Relaxed surfaces of CaSn4In4 (I4/mmm)

Miller indices refer to the conventional cell with roughly a = 10.1 Å, c = 4.8 Å. A slab's termination, or an adsorbate's site, needn't be the most stable one. Unless it was free, the lattice is the bulk crystal's, which may come from another functional.

A (101) slab (3 Ca, 12 In and 12 Sn atoms), relaxed in r2SCAN:
27
Lattice="7.8506 0 0 0.5784 7.8293 0 0 0 25.5889" pbc="T T F"
In 6.32 5.87 7.398
Sn 4.29 0.671 7.679
Sn 0.985 4.229 7.679
In 5.875 3.071 8.643
In 3.495 5.633 8.643
Ca 0.222 0.206 8.791
In 2.653 2.464 9.87
Sn 7.945 4.979 10.35
Sn 5.55 7.556 10.35
In 4.847 4.502 11.333
Sn 7.474 2.119 11.511
Sn 2.663 7.297 11.511
In 4.168 1.645 12.794
In 1.947 4.036 12.794
Ca 7.272 6.755 12.794
Sn 6.493 3.562 14.078
Sn 4.031 6.213 14.078
In 1.269 1.179 14.256
Sn 6.022 0.702 15.239
Sn 1.143 5.953 15.239
In 3.462 3.216 15.719
Ca 5.893 5.474 16.798
In 2.62 0.047 16.946
In 0.24 2.609 16.946
Sn 5.13 1.452 17.91
Sn 1.826 5.009 17.91
In 8.224 7.639 18.191
